Relaxed structures: amorphous Hf93Pb7 oxide

A learned potential made each cell by melting and quenching, and DFT then relaxed it at 0 K.

A cell of the glass, with its volume free (Hf32O66Pb2), relaxed in r2SCAN+rVV10:
100
Lattice="10.705 0 0 0 10.705 0 0 0 10.705" pbc="T T T"
Hf 0.622 4.686 0.138
O 5.054 7.106 0.153
O 6.007 9.518 0.162
O 2.981 10.576 0.228
O 2.407 7.649 0.263
O 9.067 0.019 0.572
Hf 8.99 7.331 0.622
Hf 3.868 1.604 0.853
O 0.097 8.478 0.879
Hf 4.135 8.906 0.889
O 8.237 3.213 1.084
O 2.321 5.293 1.218
O 0.027 3.194 1.389
O 0.539 0.631 1.698
O 7.006 0.658 1.708
O 4.815 3.267 1.745
O 10.48 5.869 1.696
O 7.873 6.044 1.725
O 2.504 2.584 1.927
O 8.305 8.702 1.915
Hf 6.655 2.587 2.045
O 4.494 0.057 2.226
Hf 1.486 7.195 2.203
Hf 9.975 9.871 2.349
Hf 9.146 4.479 2.472
O 5.558 8.189 2.531
O 2.901 8.592 2.596
Hf 3.315 4.305 2.946
O 4.575 5.767 2.864
Hf 6.765 9.759 2.874
Hf 0.973 2.034 3.131
Hf 6.397 6.386 3.125
O 7.158 4.28 3.259
O 0.045 8.256 3.408
O 1.747 5.791 3.738
O 8.559 10.297 3.766
O 10.097 3.193 3.913
O 7.156 1.915 3.962
Hf 3.688 9.968 3.998
O 2.499 0.932 4.172
O 9.483 5.709 4.181
O 0.033 0.584 4.262
O 4.573 3.313 4.328
O 7.514 7.676 4.403
O 1.995 3.393 4.496
O 5.692 9.987 4.591
Hf 9.544 7.704 4.946
Hf 8.899 1.269 4.971
Hf 0.426 4.795 5.019
Hf 6.496 3.521 5.123
O 2.209 9.082 5.066
O 6.128 5.557 5.183
Hf 3.525 2.181 5.65
O 8.312 3.06 5.946
O 3.888 0.167 5.967
Hf 1.216 10.512 5.956
O 0.079 6.531 6.144
O 10.236 9.374 6.135
O 7.761 0.139 6.225
Hf 6.651 7.113 6.322
O 5.558 2.144 6.374
Hf 5.807 10.584 6.644
O 9.999 1.177 6.813
O 0.442 3.808 6.806
Pb 2.652 7.304 6.787
O 8.502 7.727 6.827
O 5.468 8.576 6.95
O 2.033 1.405 7.114
O 3.563 3.508 7.262
O 1.877 9.514 7.743
Hf 9.041 10.184 7.719
Hf 9.093 2.97 7.807
O 8.982 4.956 7.946
O 6.457 6.335 8.066
Hf 9.887 6.736 8.054
Hf 1.767 3.171 8.171
O 4.903 0.711 8.324
O 7.103 3.061 8.387
O 4.008 6.795 8.5
O 1.129 7.143 8.5
O 7.112 9.885 8.515
Hf 5.143 2.749 8.565
Hf 3.034 0.121 8.84
O 9.875 8.729 8.961
O 8.828 1.154 9.096
Hf 5.778 8.068 9.142
O 0.012 3.055 9.416
O 2.006 4.768 9.372
O 3.999 9.137 9.361
O 0.849 0.191 9.591
O 3.109 2.132 9.622
O 4.866 4.353 9.742
Hf 1.08 8.742 9.69
Pb 7.188 5.019 9.815
O 7.691 7.527 9.916
O 10.054 6.02 10.017
Hf 3.621 5.872 10.14
Hf 7.184 0.312 10.356
O 5.769 1.809 10.54
Hf 10.388 1.369 10.661

A cell of the glass, with its volume free (Hf31O65Pb3), relaxed in r2SCAN+rVV10:
99
Lattice="10.8007 0 0 0 10.8007 0 0 0 10.8007" pbc="T T T"
Hf 6.517 2.477 0.035
Hf 4.109 6.512 0.092
O 10.294 3.259 0.621
O 2.063 1.515 0.653
O 2.452 4.747 0.76
O 0.116 6.418 0.826
Hf 7.343 5.565 0.943
O 4.563 2.416 1.049
O 5.856 6.825 1.046
Pb 6.513 9.826 1.041
Hf 1.965 8.573 1.457
O 3.389 9.89 1.478
Hf 10.619 1.616 1.684
O 6.596 3.854 1.659
O 9.582 8.223 1.876
O 6.728 1.281 1.982
O 3.318 6.979 2.022
O 9.24 0.113 2.251
O 0.864 10.358 2.268
Hf 2.594 0.689 2.551
O 8.462 5.651 2.568
Hf 2.589 5.253 2.809
Hf 10.232 6.412 2.78
O 1.312 2.23 3.03
Hf 5.492 2.804 2.994
O 1.082 7.937 3.237
O 9.534 2.386 3.294
O 4.179 4.277 3.313
O 0.667 4.912 3.424
Hf 10.084 9.389 3.424
Hf 7.995 0.922 3.61
O 4.158 1.409 3.595
Pb 5.188 7.002 3.982
O 8.298 9.682 4.265
O 4.105 8.801 4.442
O 2.395 10.45 4.395
O 6.889 2.647 4.542
O 9.658 7.311 4.544
O 6.233 0.112 4.62
Hf 0.181 3.19 4.571
O 2.93 6.389 4.567
Hf 2.163 8.397 5.002
Hf 4.277 -0.001 5.102
Pb 7.953 5.821 5.179
O 0.173 9.474 5.345
O 8.92 0.924 5.489
O 9.404 3.748 5.704
O 0.854 1.675 5.774
O 1.632 4.061 5.934
O 6.592 7.953 5.86
Hf 7.171 9.848 6.097
O 1.069 7.026 6.23
Hf 7.936 2.5 6.362
O 3.716 1.301 6.62
Hf 2.75 5.677 6.57
O 4.814 5.928 6.666
Hf 10.564 0.292 6.759
Hf 10.277 7.986 6.809
O 4.968 9.892 6.78
O 3.218 7.952 6.895
O 8.867 6.615 7.093
Hf 2.214 2.512 7.24
O 6.731 0.942 7.333
O 8.985 9.728 7.266
O 7.275 4.101 7.43
O 3.603 3.951 7.526
Hf 5.326 7.849 7.553
O 0.801 9.527 7.775
O 9.199 1.564 7.875
Hf 5.423 4.549 8.212
O 0.803 1.327 8.264
O 6.69 9.297 8.273
Hf 4.779 0.502 8.355
O 2.162 6.026 8.488
O 6.396 6.351 8.559
Hf 8.298 5.591 8.698
Hf 2.176 8.188 8.712
Hf 7.923 0.052 8.936
O 10.77 7.346 8.929
O 3.216 9.977 9.025
O 3.139 1.604 9.079
O 5.348 2.61 9.129
O 10.025 4.595 9.059
O 4.276 7.687 9.312
O 1.478 3.499 9.377
Hf 10.158 2.558 9.537
Hf 1.646 0.307 9.846
O 4.499 4.783 10.04
Hf 0.926 5.429 9.98
O 6.078 0.373 10.063
O 8.234 1.778 10.128
O 7.264 4.326 10.076
O 8.48 6.679 10.412
O 8.515 9.58 10.383
O 10.584 0.822 10.521
Hf 3.311 3.098 10.463
O 2.227 7.275 10.617
Hf 9.874 8.164 10.646
O 0.928 9.267 10.574

A cell of the glass, with its volume free (Hf32O66Pb2), relaxed in r2SCAN+rVV10:
100
Lattice="10.9041 0 0 0 10.9041 0 0 0 10.9041" pbc="T T T"
O 1.623 1.81 0.145
O 9.641 5.847 0.219
O 4.529 1.435 0.35
O 0.735 7.595 0.324
O 3.486 9.548 0.685
O 3.445 7.098 0.785
O 8.524 9.191 0.835
O 3.551 4.159 0.879
O 7.141 1.205 1.036
Hf 1.661 3.489 1.325
O 10.362 3.605 1.306
O 1.01 10.369 1.276
O 9.869 1.134 1.523
O 6.37 3.648 1.5
Hf 1.9 8.561 1.535
O 6.064 9.838 1.6
O 6.608 7.213 1.698
Hf 8.434 2.678 1.839
Hf 4.811 8.184 1.914
O 1.287 5.305 2.196
Hf 10.136 5.509 2.318
Hf 4.781 4.162 2.595
Hf 7.822 8.633 2.557
Hf 6.072 0.692 2.79
O 1.632 2.153 2.866
O 9.318 7.284 2.928
Hf 0.372 0.561 2.996
O 4.612 2.128 3.016
O 8.667 4.362 3.047
O 4.291 6.179 3.043
O 3.425 8.916 3.094
O 1.353 7.795 3.518
O 7.372 2.155 3.554
O 7.599 10.413 3.667
O 10.382 9.725 3.752
O 3.073 3.96 3.941
O 6.047 8.243 3.924
Hf 2.215 5.8 4.026
O 5.864 4.577 4.204
O 10.067 1.428 4.273
O 0.012 5.661 4.29
O 4.959 10.822 4.34
O 2.034 0.111 4.39
Hf 3.191 1.847 4.385
Hf 10.438 7.769 4.631
Hf 5.473 6.478 4.823
Hf 7.631 3.784 4.867
Hf 2.632 9.121 4.947
O 3.452 7.156 5.14
Hf 9.332 10.788 5.217
O 7.466 5.984 5.395
O 8.605 8.721 5.425
Hf 6.401 9.842 5.386
O 9.317 3.697 5.858
O 0.878 8.739 5.923
O 1.777 5.58 6.012
O 7.64 0.415 6.108
O 3.875 1.93 6.199
Hf 10.792 4.798 6.413
O 9.994 6.743 6.384
O 4.776 5.675 6.614
O 6.21 8.102 6.617
O 6.725 3.369 6.653
Hf 8.102 7.181 6.832
O 3.306 8.803 6.913
O 0.992 3.229 6.995
O 5.412 10.517 6.985
O 10.26 10.731 6.991
Hf 2.989 6.677 7.207
Hf 4.671 1.26 7.904
Pb 8.469 1.628 7.93
Hf 5.894 4.668 7.883
Hf 0.391 9.303 7.887
O 7.485 5.842 8.178
Hf 4.995 8.936 8.229
O 1.398 7.403 8.368
O 10.364 5.059 8.503
O 2.919 4.899 8.558
O 9.778 8.192 8.678
O 2.892 1.644 8.805
O 5.163 3.025 8.797
Hf 1.693 3.183 8.767
O 4.214 7.156 8.889
O 4.145 10.489 9.107
O 6.537 1.023 9.31
O 10.707 2.288 9.437
O 1.123 10.353 9.448
Hf 10.865 6.806 9.626
O 6.527 8.934 9.562
O 9.055 0.078 9.771
O 5.567 5.064 10.072
Hf 9.912 3.986 10.199
Hf 3.69 5.672 10.295
O 1.16 4.488 10.407
Pb 7.375 6.803 10.488
Hf 3.029 0.317 10.589
Hf 10.764 0.57 10.644
Hf 5.997 2.639 10.635
O 8.138 3.208 10.618
Hf 7.331 10.426 10.654

A cell of the glass, with its volume free (Hf32O66Pb2), relaxed in r2SCAN+rVV10:
100
Lattice="10.8857 0 0 0 10.8857 0 0 0 10.8857" pbc="T T T"
Hf 4.595 10.585 0.101
Hf 10.654 7.813 0.31
O 10.127 5.746 0.431
O 6.354 9.346 0.647
O 4.753 6.647 0.704
Hf 0.781 0.651 0.806
O 10.377 9.916 0.77
Hf 8.336 10.172 0.815
O 7.773 1.287 0.948
Hf 6.794 7.265 0.904
O 8.685 8.069 1.002
Hf 10.032 3.691 1.068
Hf 4.802 4.711 1.409
O 1.518 7.809 1.355
O 3.91 9.101 1.443
O 6.001 3.061 1.657
O 2.965 4.261 1.725
O 7.019 5.493 1.743
O 5.228 0.54 1.885
O 10.423 1.751 1.963
O 1.655 10.632 2.335
O 8.52 3.38 2.713
O 0.032 4.43 2.665
Hf 5.632 9.681 2.808
O 7.641 10.274 2.812
Hf 6.953 1.632 2.894
O 6.135 7.714 2.885
Hf 2.4 8.9 2.89
O 2.993 6.729 3.25
Hf 1.922 4.752 3.35
O 5.111 5.099 3.477
Hf 7.309 4.812 3.564
Pb 10.313 7.389 3.728
O 1.387 2.786 3.85
Hf 10.207 2.503 3.878
O 4.175 9.119 4.137
O 8.525 1.338 4.247
Hf 4.661 7.01 4.216
O 6.369 3.049 4.348
O 6.005 0.232 4.451
O 8.594 6.053 4.458
O 1.387 8.665 4.577
O 9.951 9.632 4.747
O 0.805 5.808 4.756
O 3.103 4.02 4.909
Hf 8.126 10.277 4.974
O 2.671 0.273 5.179
O 0.195 1.21 5.245
O 7.419 8.454 5.366
O 9.793 3.722 5.495
Hf 4.95 4.023 5.464
O 6.376 5.512 5.478
Hf 2.071 2.211 5.623
Hf 0.807 10.222 5.66
Hf 4.525 0.044 5.847
O 4.01 6.836 6.042
O 4.428 2.127 6.255
Hf 7.807 6.767 6.275
Hf 0.049 5.081 6.406
Pb 8.011 2.646 6.669
O 8.182 0.168 6.815
O 9.911 6.867 6.757
O 5.325 9.49 6.802
O 1.442 3.613 6.987
O 2.293 9.019 7.307
O 1.45 1.031 7.427
O 1.588 6.256 7.414
O 10.668 9.63 7.379
O 4.493 4.364 7.535
O 6.235 7.1 7.631
Hf 4.372 8.005 7.58
O 7.969 5.182 7.798
O 3.903 0.46 8.01
Hf 0.53 7.848 7.965
O 9.595 2.036 8.23
Hf 9.448 0.059 8.355
Hf 4.504 2.338 8.466
O 6.489 3.067 8.58
O 10.675 4.518 8.581
Hf 2.661 5.071 8.603
Hf 0.61 2.542 8.738
Hf 6.054 5.321 8.685
Hf 2.183 10.482 8.791
O 4.137 6.47 9.008
O 2.743 3.064 9.133
O 9.954 7.408 9.333
Hf 9.142 5.495 9.498
O 0.364 0.449 9.559
O 3.937 9.072 9.579
O 1.294 8.617 9.749
O 8.262 10.38 9.739
O 5.37 1.326 10.072
O 7.24 6.293 10.058
O 2 5.971 10.22
O 5.27 4.215 10.339
O 8.513 3.78 10.524
O 2.688 0.334 10.692
Hf 6.779 2.694 10.68
O 0.482 2.734 10.764
Hf 3.118 7.543 10.784

A cell of the glass, with its volume free (Hf31O65Pb3), relaxed in r2SCAN+rVV10:
99
Lattice="10.8023 0 0 0 10.8023 0 0 0 10.8023" pbc="T T T"
Pb 3.138 4.791 0.327
O 6.777 5.588 0.279
O 4.641 6.923 0.461
O 0.86 9.221 0.835
O 8.277 10.431 0.84
O 7.876 7.973 1.188
O 1.274 3.515 1.341
O 0.191 1.048 1.508
O 7.655 3.276 1.556
Hf 0.894 7.274 1.605
Hf 8.932 1.407 1.738
Hf 5.673 2.388 1.674
Hf 6.213 7.018 1.717
O 5.669 9.119 1.681
O 4.422 0.755 1.765
Hf 2.524 1.807 1.868
O 3.93 3.287 1.948
O 10.307 5.866 2.218
O 2.083 5.75 2.281
Hf 7.415 9.724 2.618
O 7.054 1.075 2.666
Hf 0.362 10.111 2.677
O 9.778 2.99 2.811
O 2.306 8.276 2.828
O 10.288 8.286 2.792
O 2.337 0.028 2.905
Hf 4.222 9.685 3.04
Hf 0.655 4.273 3.101
O 7.21 5.763 3.125
O 9.269 10.741 3.222
O 4.848 7.661 3.499
Hf 8.047 3.882 3.553
O 6.024 3.211 3.659
Hf 9.177 6.851 3.736
O 1.787 2.549 3.784
O 4.424 5.316 3.896
Hf 2.97 6.698 3.916
O 7.6 8.127 3.886
O 5.86 10.231 4.009
O 9.777 4.831 4.437
O 4.191 1.564 4.594
O 1.578 5.352 4.694
Hf 6.348 1.293 4.825
O 0.609 10.173 4.768
Hf 6.02 6.554 4.878
Hf 2.384 0.677 4.957
O 8.07 2.475 4.952
Hf 4.361 3.603 4.996
O 3.391 9.771 5.172
Pb 10.158 1.751 5.284
O 10.32 7.313 5.34
O 7.827 5.878 5.553
O 3.212 7.253 5.881
Hf 0.122 5.334 6.129
O 7.177 0.195 6.213
O 5.176 5.203 6.227
O 5.689 2.665 6.301
Hf 10.384 9.192 6.275
O 3.029 3.794 6.543
O 6.221 7.706 6.495
O 0.408 3.445 6.634
O 9.711 0.203 6.928
O 2.022 0.866 6.856
O 8.668 8.478 7.164
Hf 3.214 8.99 7.196
Hf 3.417 5.748 7.252
Hf 7.895 6.592 7.414
Hf 6.738 9.519 7.352
O 1.026 8.713 7.471
O 1.417 5.92 7.635
O 9.649 5.684 7.717
O 4.839 10.01 7.654
Hf 1.925 2.584 7.861
Hf 5.634 3.233 8.217
O 4.032 7.385 8.333
O 3.92 2.204 8.507
O 7.629 2.581 8.562
O 6.971 5.106 8.604
Hf 9.024 0.999 8.652
O 0.156 1.803 8.739
O 4.441 4.87 8.831
O 7.529 10.404 9.011
O 6.976 7.827 9.07
O 2.59 9.691 9.102
Hf 0.136 5.713 9.306
O 1.404 3.99 9.422
Hf 5.519 6.472 9.553
Hf 0.827 8.949 9.649
O 10.027 10.146 9.571
Pb 4.2 0.309 9.836
O 9.901 7.553 9.756
Hf 8.423 8.941 10.225
Hf 7.792 3.893 10.331
O 9.786 4.421 10.331
O 1.4 6.89 10.446
O 5.897 2.875 10.478
O 9.106 1.996 10.587
Hf 0.335 2.568 10.587
O 2.218 1.586 10.693

A cell of the glass, with its volume free (Hf32O66Pb2), relaxed in r2SCAN+rVV10:
100
Lattice="10.7749 0 0 0 10.7749 0 0 0 10.7749" pbc="T T T"
O 10.085 3.677 0.004
O 3.838 1.392 0.188
O 2.562 8.865 0.32
O 1.766 3.133 0.39
Hf 8.843 7.306 0.433
O 9.371 1.296 0.53
O 7.853 5.402 0.53
O 0.941 0.487 0.684
Hf 5.818 5.125 0.777
O 10.39 8.643 0.888
O 5.823 3.059 1.035
Hf 4.435 8.686 0.993
O 10.39 6.092 1.082
Hf 3.432 2.847 1.543
O 4.831 6.777 1.49
Hf 1.27 7.569 1.479
Pb 7.371 0.286 1.553
Hf 0.125 2.319 1.599
O 2.112 5.73 1.762
O 5.298 9.982 2.156
Hf 8.892 4.891 2.425
O 8.491 7.212 2.426
O 4.32 4.423 2.505
O 10.578 3.923 2.709
O 1.922 2.239 2.793
O 8.159 2.833 2.814
O 6.75 5.063 2.834
O 2.95 8.122 2.76
O 4.48 1.858 2.933
O 10.343 1.081 3.121
Hf 6.106 3.11 3.172
Hf 3.617 6.189 3.154
O 0.445 7.866 3.422
Hf 4.823 0.133 3.888
O 2.826 10.604 3.902
Hf 9.283 8.267 3.965
O 8.374 10.015 4.019
O 6.602 1.293 4.095
Hf 8.701 1.379 4.328
Hf 1.239 1.21 4.406
O 8.773 5.186 4.413
O 5.104 6.669 4.417
Hf 1.954 8.861 4.499
O 0.515 10.141 4.826
O 5.481 9.25 4.919
O 5.766 3.82 5.067
Hf 6.805 5.659 5.076
O 7.643 7.543 5.053
O 2.644 6.86 5.183
O 10.344 2.035 5.456
O 8.06 2.962 5.621
O 4.714 1.201 5.709
Hf 9.722 4.098 5.962
O 9.534 8.746 5.991
Hf 7.296 9.384 5.966
O 1.036 3.991 6.062
O 10.518 6.038 6.11
Hf 4.506 7.785 6.127
O 7.808 0.533 6.241
O 2.988 9.253 6.291
O 2.105 1.252 6.354
Hf 6.347 2.214 6.371
O 5.632 6.267 6.824
O 8.097 5.589 6.946
Hf 1.647 5.867 6.85
O 3.259 4.422 7.098
Pb 10.418 10.725 7.072
Hf 3.903 0.178 7.224
Hf 9.413 7.241 7.326
O 5.502 9.329 7.345
Hf 1.903 2.93 7.569
O 0.698 7.567 7.748
O 7.907 8.683 7.841
O 5.903 3.636 7.89
O 3.346 6.981 7.948
O 9.405 3.679 7.964
O 5.797 0.953 8.081
Hf 4.635 5.242 8.295
O 3.45 1.919 8.505
O 1.266 4.725 8.666
O 0.689 1.843 8.89
Hf 7.836 4.936 8.9
O 3.187 10.104 8.918
O 8.909 0.352 8.983
Hf 2.089 8.315 9.038
Hf 6.729 9.885 9.086
O 0.694 9.852 9.225
O 9.131 6.525 9.267
Hf 9.333 2.307 9.457
O 6.17 5.873 9.569
Hf 5.431 2.272 9.735
O 7.484 3.07 9.711
Hf 2.178 0.775 9.947
O 5.481 8.767 10.149
O 4.348 4.224 10.177
O 1.464 6.867 10.26
O 6.401 0.634 10.426
O 8.167 9.19 10.626
Hf 10.052 10.286 10.562
Hf 0.928 4.926 10.672
